Relaxed structures: I-42d CuPN2(101) on P42/mnm TiO2(100)

2 cells of CuPN2(101) on 3 of TiO2(100), with [010] along [010]; the film is strained by +3.1% and +0.1% in the plane and −1.3% along its normal. The learned potential PET-MAD placed the film on the substrate, for up to three pairs of terminations. DFT then relaxed up to 6 Å on each side of the interface, with the rest of the substrate held and the rest of the film rigid, and the same atoms of each slab alone.

The interface (20 Cu, 40 N, 48 O, 20 P and 24 Ti atoms), relaxed in r2SCAN+rVV10:
152
Lattice="0 4.5875 0 -8.8722 0 0 0 0 51.2" pbc="T T F"
O -5.917 1.715 6.508
O -2.959 1.715 6.508
O -0.002 1.715 6.508
Ti -7.397 2.211 7.483
Ti -4.44 2.211 7.483
Ti -1.482 2.211 7.483
O -8.87 3.413 8.265
O -5.912 3.413 8.265
O -2.955 3.413 8.265
O -7.392 1.005 8.851
O -4.435 1.005 8.851
O -1.478 1.005 8.851
Ti -5.925 4.555 9.725
Ti -2.967 4.555 9.725
Ti -0.01 4.555 9.725
O -7.394 3.74 10.62
O -4.437 3.74 10.62
O -1.479 3.74 10.62
O -5.914 1.45 11.133
O -2.957 1.45 11.133
O 0.001 1.45 11.133
Ti -7.394 2.294 12.038
Ti -4.436 2.294 12.038
Ti -1.479 2.294 12.038
O -5.915 3.192 12.936
O -2.957 3.192 12.936
O 0 3.192 12.936
O -7.394 0.898 13.434
O -4.436 0.898 13.434
O -1.479 0.898 13.434
Ti -5.915 0 14.332
Ti -2.957 0 14.332
Ti 0 0 14.332
O -7.394 3.689 15.23
O -4.436 3.689 15.23
O -1.479 3.689 15.23
O -5.915 1.396 15.728
O -2.957 1.396 15.728
O 0 1.396 15.728
Ti -7.394 2.294 16.625
Ti -4.436 2.294 16.625
Ti -1.479 2.294 16.625
O -5.915 3.192 17.523
O -2.957 3.192 17.523
O 0 3.192 17.523
O -7.394 0.898 18.021
O -4.436 0.898 18.021
O -1.479 0.898 18.021
Ti -5.915 0 18.919
Ti -2.957 0 18.919
Ti 0 0 18.919
O -7.4 3.711 19.804
O -4.43 3.692 19.78
O -1.475 3.7 19.811
O -5.94 1.391 20.335
O -2.921 1.389 20.337
O -0.007 1.411 20.393
Ti -4.428 2.204 21.099
Ti -7.448 2.333 21.292
Ti -1.42 2.338 21.295
O -5.866 3.305 22.003
O -2.987 3.284 22.037
O -0.021 3.307 22.112
O -4.412 1.093 22.633
O -1.493 1.097 22.818
O -7.367 1.152 22.757
Ti -5.865 4.536 23.32
Ti -2.989 4.466 23.409
Ti -0.042 0.133 23.776
O -7.305 3.824 24.243
O -1.604 3.723 24.405
O -4.462 4.017 24.436
Cu -7.872 2.408 25.227
N -0.054 0.952 25.611
Cu -1.598 2.237 25.651
N -2.994 1.474 26.927
N -7.527 3.695 26.948
P -8.66 0.252 27.033
N -5.701 1.871 27.373
N -1.192 4.081 27.514
P -4.195 2.32 27.589
P -2.515 0.263 27.951
P -7.081 2.572 27.973
N -3.838 3.82 28.1
N -8.214 1.383 28.203
Cu -5.366 0.353 28.875
Cu -0.926 2.556 28.876
N -2.285 1.002 29.43
N -6.699 3.295 29.423
Cu -3.679 2.514 29.844
Cu -8.081 0.213 29.913
N -5.26 1.387 30.686
N -0.829 3.668 30.685
P -6.46 2.537 30.849
P -1.996 0.232 30.854
N -7.846 1.775 31.31
N -3.41 4.069 31.31
P -4.801 0.23 31.787
P -0.365 2.524 31.787
N -1.549 1.378 31.953
N -5.985 3.672 31.953
Cu -7.585 0.233 32.728
Cu -3.149 2.526 32.728
N -4.498 0.989 33.218
N -0.062 3.283 33.218
Cu -1.45 0.214 33.713
Cu -5.886 2.507 33.713
N -7.488 1.387 34.497
N -3.052 3.68 34.497
P -4.242 0.231 34.656
P -8.678 2.524 34.656
N -1.209 1.775 35.109
N -5.646 4.069 35.109
P -7.037 0.23 35.587
P -2.601 2.524 35.587
N -3.785 1.378 35.753
N -8.221 3.672 35.753
Cu -0.949 0.233 36.528
Cu -5.385 2.526 36.528
N -6.734 0.989 37.018
N -2.298 3.283 37.018
Cu -3.685 0.214 37.513
Cu -8.121 2.507 37.513
N -0.852 1.387 38.297
N -5.288 3.68 38.297
P -6.478 0.231 38.456
P -2.042 2.524 38.456
N -3.445 1.775 38.909
N -7.881 4.069 38.909
P -0.404 0.231 39.397
P -4.837 2.526 39.403
N -6.027 1.379 39.555
N -1.591 3.673 39.56
Cu -3.217 0.241 40.336
Cu -7.632 2.515 40.316
N -0.095 1.008 40.796
N -4.542 3.281 40.817
Cu -5.902 0.21 41.345
Cu -1.456 2.509 41.427
N -3.027 1.348 42.011
N -7.494 3.642 41.995
P -8.685 0.217 42.251
P -4.2 2.488 42.273
N -5.611 1.716 42.719
N -1.194 4.055 42.665
P -7.031 2.533 43.233
P -2.553 0.23 43.309
N -8.241 1.393 43.308
N -3.753 3.644 43.322
Cu -5.412 4.559 43.902
N -6.715 3.225 44.625
Cu -7.711 0.187 44.709

The strained slab of I-42d CuPN2(101) alone (20 Cu, 40 N and 20 P atoms), relaxed in r2SCAN+rVV10:
80
Lattice="0 4.5875 0 -8.8722 0 0 0 0 33.6" pbc="T T F"
Cu -7.98 2.558 7.131
N -0.069 1.005 7.285
Cu -1.406 2.32 7.954
N -3.05 1.401 8.584
P -4.236 2.577 8.614
N -7.451 3.714 8.585
P -8.638 0.285 8.675
N -5.603 1.809 9.221
N -1.192 4.062 9.166
P -2.587 0.252 9.636
P -6.984 2.551 9.653
N -8.17 1.379 9.906
N -3.769 3.7 9.896
Cu -5.322 0.293 10.527
Cu -0.895 2.555 10.571
N -2.259 1.025 11.095
N -6.712 3.329 11.107
Cu -8.068 0.26 11.583
Cu -3.6 2.566 11.578
N -5.237 1.409 12.356
N -0.801 3.704 12.367
P -1.984 0.268 12.522
P -6.425 2.564 12.52
N -7.824 1.809 12.991
N -3.388 4.103 12.991
P -4.779 0.264 13.468
P -0.343 2.558 13.468
N -1.526 1.412 13.635
N -5.963 3.706 13.635
Cu -7.563 0.266 14.409
Cu -3.127 2.56 14.409
N -4.476 1.023 14.899
N -0.04 3.317 14.899
Cu -1.427 0.247 15.394
Cu -5.863 2.541 15.394
N -7.466 1.42 16.178
N -3.03 3.714 16.178
P -4.22 0.264 16.337
P -8.656 2.558 16.337
N -1.187 1.809 16.79
N -5.623 4.103 16.79
P -7.014 0.264 17.268
P -2.578 2.558 17.268
N -3.762 1.412 17.434
N -8.198 3.706 17.434
Cu -0.926 0.266 18.209
Cu -5.363 2.56 18.209
N -6.712 1.023 18.699
N -2.275 3.317 18.699
Cu -3.663 0.247 19.194
Cu -8.099 2.541 19.194
N -0.83 1.42 19.978
N -5.266 3.714 19.978
P -6.455 0.264 20.137
P -2.019 2.558 20.137
N -3.423 1.809 20.59
N -7.859 4.103 20.59
P -0.381 0.265 21.078
P -4.814 2.56 21.084
N -6.005 1.413 21.236
N -1.569 3.707 21.241
Cu -3.195 0.275 22.017
Cu -7.61 2.549 21.997
N -0.072 1.041 22.477
N -4.52 3.315 22.498
Cu -5.879 0.244 23.026
Cu -1.434 2.542 23.108
N -3.004 1.382 23.692
N -7.472 3.675 23.676
P -8.663 0.251 23.932
P -4.178 2.522 23.954
N -1.172 4.089 24.346
N -5.588 1.749 24.4
P -7.009 2.567 24.914
P -2.53 0.264 24.99
N -8.219 1.427 24.989
N -3.731 3.678 25.003
Cu -5.389 0.005 25.583
N -6.692 3.259 26.306
Cu -7.688 0.22 26.39
